Relaxed structures: Sc2TeSe

Films of Sc2TeSe with (11-20) faces were cut to different thicknesses. Each has the bulk's composition, and bare surfaces. Indices refer to the conventional cell of the ordered crystal (P63/mmc). The in-plane lattice was held at the bulk's, and all atoms relaxed.

Sc2TeSe (P63/mmc), relaxed in r2SCAN:
{"group": "P6_3/mmc", "cell": {"a": 3.96, "c": 13.304}, "sites": [["Sc", "4f", "1/3", "2/3", 0.6075], ["Se", "2a", 0, 0, 0], ["Te", "2c", "1/3", "2/3", 0.25]]}

Sc2TeSe (P63/mmc), relaxed in PBEsol:
{"group": "P6_3/mmc", "cell": {"a": 3.896, "c": 13.203}, "sites": [["Sc", "4f", "1/3", "2/3", 0.6074], ["Se", "2a", 0, 0, 0], ["Te", "2c", "1/3", "2/3", 0.25]]}

The (11-20) surface of Sc2TeSe (P63/mmc), 3.9 Å film, relaxed in r2SCAN:
16
Lattice="13.3034 0 0 0 6.8584 0 0 0 14.948" pbc="T T F"
Te 3.326 0 5.911
Te 9.978 0 5.911
Se 0 3.429 6.352
Se 6.652 3.429 6.352
Sc 1.649 1.715 7.474
Sc 5.002 1.715 7.474
Sc 8.301 1.715 7.474
Sc 11.654 1.715 7.474
Sc 1.649 5.144 7.474
Sc 5.002 5.144 7.474
Sc 8.301 5.144 7.474
Sc 11.654 5.144 7.474
Se 0 0 8.596
Se 6.652 0 8.596
Te 3.326 3.429 9.037
Te 9.978 3.429 9.037

The (11-20) surface of Sc2TeSe (P63/mmc), 3.9 Å film, relaxed in PBEsol:
16
Lattice="13.2027 0 0 0 6.748 0 0 0 14.948" pbc="T T F"
Te 3.301 0 5.905
Te 9.902 0 5.905
Se 0 3.374 6.355
Se 6.601 3.374 6.355
Sc 1.643 1.687 7.474
Sc 4.958 1.687 7.474
Sc 8.244 1.687 7.474
Sc 11.56 1.687 7.474
Sc 1.643 5.061 7.474
Sc 4.958 5.061 7.474
Sc 8.244 5.061 7.474
Sc 11.56 5.061 7.474
Se 0 0 8.593
Se 6.601 0 8.593
Te 3.301 3.374 9.043
Te 9.902 3.374 9.043

The (11-20) surface of Sc2TeSe (P63/mmc), 5.8 Å film, relaxed in r2SCAN:
24
Lattice="13.3034 0 0 0 6.8584 0 0 0 16.896" pbc="T T F"
Te 9.978 0.88 6.202
Te 3.326 5.978 6.202
Se 0 3.429 6.458
Se 6.652 3.429 6.458
Sc 1.452 1.256 6.774
Sc 5.199 1.256 6.774
Sc 8.104 5.603 6.774
Sc 11.851 5.603 6.774
Se 0 0 8.448
Se 6.652 0 8.448
Sc 8.152 2.092 8.448
Sc 11.803 2.092 8.448
Te 3.326 2.518 8.448
Te 9.978 4.34 8.448
Sc 1.5 4.767 8.448
Sc 5.152 4.767 8.448
Sc 1.452 1.256 10.122
Sc 5.199 1.256 10.122
Sc 8.104 5.603 10.122
Sc 11.851 5.603 10.122
Se 0 3.429 10.438
Se 6.652 3.429 10.438
Te 9.978 0.88 10.694
Te 3.326 5.978 10.694

The (11-20) surface of Sc2TeSe (P63/mmc), 5.8 Å film, relaxed in PBEsol:
24
Lattice="13.2027 0 0 0 6.748 0 0 0 16.896" pbc="T T F"
Te 9.902 0.909 6.255
Te 3.301 5.839 6.255
Se 0 3.374 6.464
Se 6.601 3.374 6.464
Sc 1.44 1.221 6.774
Sc 5.162 1.221 6.774
Sc 8.041 5.527 6.774
Sc 11.763 5.527 6.774
Se 0 0 8.448
Se 6.601 0 8.448
Sc 8.085 2.081 8.448
Sc 11.72 2.081 8.448
Te 3.301 2.447 8.448
Te 9.902 4.301 8.448
Sc 1.483 4.667 8.448
Sc 5.118 4.667 8.448
Sc 1.44 1.221 10.122
Sc 5.162 1.221 10.122
Sc 8.041 5.527 10.122
Sc 11.763 5.527 10.122
Se 0 3.374 10.432
Se 6.601 3.374 10.432
Te 9.902 0.909 10.641
Te 3.301 5.839 10.641

The (11-20) surface of Sc2TeSe (P63/mmc), 7.8 Å film, relaxed in r2SCAN:
32
Lattice="13.3034 0 0 0 6.8584 0 0 0 18.844" pbc="T T F"
Te 9.978 0.866 6.153
Te 3.326 5.992 6.153
Se 0 3.429 6.333
Se 6.652 3.429 6.333
Sc 1.396 1.197 6.83
Sc 5.256 1.197 6.83
Sc 8.047 5.662 6.83
Sc 11.908 5.662 6.83
Sc 8.139 2.191 8.293
Sc 11.816 2.191 8.293
Sc 1.487 4.667 8.293
Sc 5.165 4.667 8.293
Te 3.326 2.398 8.509
Te 9.978 4.46 8.509
Se 0 0 8.655
Se 6.652 0 8.655
Se 0 3.429 10.189
Se 6.652 3.429 10.189
Te 9.978 1.031 10.335
Te 3.326 5.828 10.335
Sc 1.487 1.238 10.551
Sc 5.165 1.238 10.551
Sc 8.139 5.621 10.551
Sc 11.816 5.621 10.551
Sc 8.047 2.233 12.014
Sc 11.908 2.233 12.014
Sc 1.396 4.626 12.014
Sc 5.256 4.626 12.014
Se 0 0 12.511
Se 6.652 0 12.511
Te 3.326 2.563 12.691
Te 9.978 4.295 12.691

The (11-20) surface of Sc2TeSe (P63/mmc), 7.8 Å film, relaxed in PBEsol:
32
Lattice="13.2027 0 0 0 6.748 0 0 0 18.844" pbc="T T F"
Te 9.902 0.872 6.22
Te 3.301 5.876 6.22
Se 0 3.374 6.35
Se 6.601 3.374 6.35
Sc 1.41 1.198 6.875
Sc 5.192 1.198 6.875
Sc 8.011 5.55 6.875
Sc 11.793 5.55 6.875
Sc 8.065 2.165 8.308
Sc 11.739 2.165 8.308
Sc 1.464 4.583 8.308
Sc 5.138 4.583 8.308
Te 3.301 2.368 8.556
Te 9.902 4.38 8.556
Se 0 0 8.652
Se 6.601 0 8.652
Se 0 3.374 10.192
Se 6.601 3.374 10.192
Te 9.902 1.006 10.288
Te 3.301 5.742 10.288
Sc 1.464 1.209 10.536
Sc 5.138 1.209 10.536
Sc 8.065 5.539 10.536
Sc 11.739 5.539 10.536
Sc 8.011 2.176 11.969
Sc 11.793 2.176 11.969
Sc 1.41 4.572 11.969
Sc 5.192 4.572 11.969
Se 0 0 12.494
Se 6.601 0 12.494
Te 3.301 2.502 12.624
Te 9.902 4.246 12.624

The (11-20) surface of Sc2TeSe (P63/mmc), 9.7 Å film, relaxed in r2SCAN:
40
Lattice="13.3034 0 0 0 6.8584 0 0 0 20.792" pbc="T T F"
Te 9.978 0.886 6.149
Te 3.326 5.973 6.149
Se 0 3.429 6.369
Se 6.652 3.429 6.369
Sc 1.426 1.225 6.768
Sc 5.226 1.225 6.768
Sc 8.078 5.634 6.768
Sc 11.878 5.634 6.768
Sc 8.151 2.127 8.25
Sc 11.804 2.127 8.25
Sc 1.5 4.732 8.25
Sc 5.152 4.732 8.25
Se 0 0 8.516
Se 6.652 0 8.516
Te 3.326 2.422 8.455
Te 9.978 4.436 8.455
Te 9.978 1.088 10.396
Sc 1.44 1.15 10.396
Sc 5.212 1.15 10.396
Se 0 3.429 10.396
Se 6.652 3.429 10.396
Sc 8.092 5.708 10.396
Sc 11.863 5.708 10.396
Te 3.326 5.77 10.396
Se 0 0 12.276
Se 6.652 0 12.276
Te 3.326 2.422 12.337
Te 9.978 4.436 12.337
Sc 8.151 2.127 12.542
Sc 11.804 2.127 12.542
Sc 1.5 4.732 12.542
Sc 5.152 4.732 12.542
Sc 1.426 1.225 14.024
Sc 5.226 1.225 14.024
Sc 8.078 5.634 14.024
Sc 11.878 5.634 14.024
Se 0 3.429 14.423
Se 6.652 3.429 14.423
Te 9.978 0.886 14.643
Te 3.326 5.973 14.643

The (11-20) surface of Sc2TeSe (P63/mmc), 9.7 Å film, relaxed in PBEsol:
40
Lattice="13.2027 0 0 0 6.748 0 0 0 20.792" pbc="T T F"
Te 9.902 0.911 6.251
Te 3.301 5.837 6.251
Se 0 3.374 6.407
Se 6.601 3.374 6.407
Sc 1.44 1.213 6.815
Sc 5.161 1.213 6.815
Sc 8.041 5.535 6.815
Sc 11.763 5.535 6.815
Sc 8.07 2.132 8.325
Sc 11.734 2.132 8.325
Sc 1.469 4.616 8.325
Sc 5.133 4.616 8.325
Se 0 0 8.524
Se 6.601 0 8.524
Te 3.301 2.373 8.513
Te 9.902 4.375 8.513
Sc 1.424 1.132 10.396
Sc 5.177 1.132 10.396
Te 9.902 1.081 10.396
Se 0 3.374 10.396
Se 6.601 3.374 10.396
Sc 8.025 5.616 10.396
Sc 11.779 5.616 10.396
Te 3.301 5.667 10.396
Se 0 0 12.268
Se 6.601 0 12.268
Te 3.301 2.373 12.279
Te 9.902 4.375 12.279
Sc 8.07 2.132 12.467
Sc 11.734 2.132 12.467
Sc 1.469 4.616 12.467
Sc 5.133 4.616 12.467
Sc 1.44 1.213 13.977
Sc 5.161 1.213 13.977
Sc 8.041 5.535 13.977
Sc 11.763 5.535 13.977
Se 0 3.374 14.385
Se 6.601 3.374 14.385
Te 9.902 0.911 14.541
Te 3.301 5.837 14.541
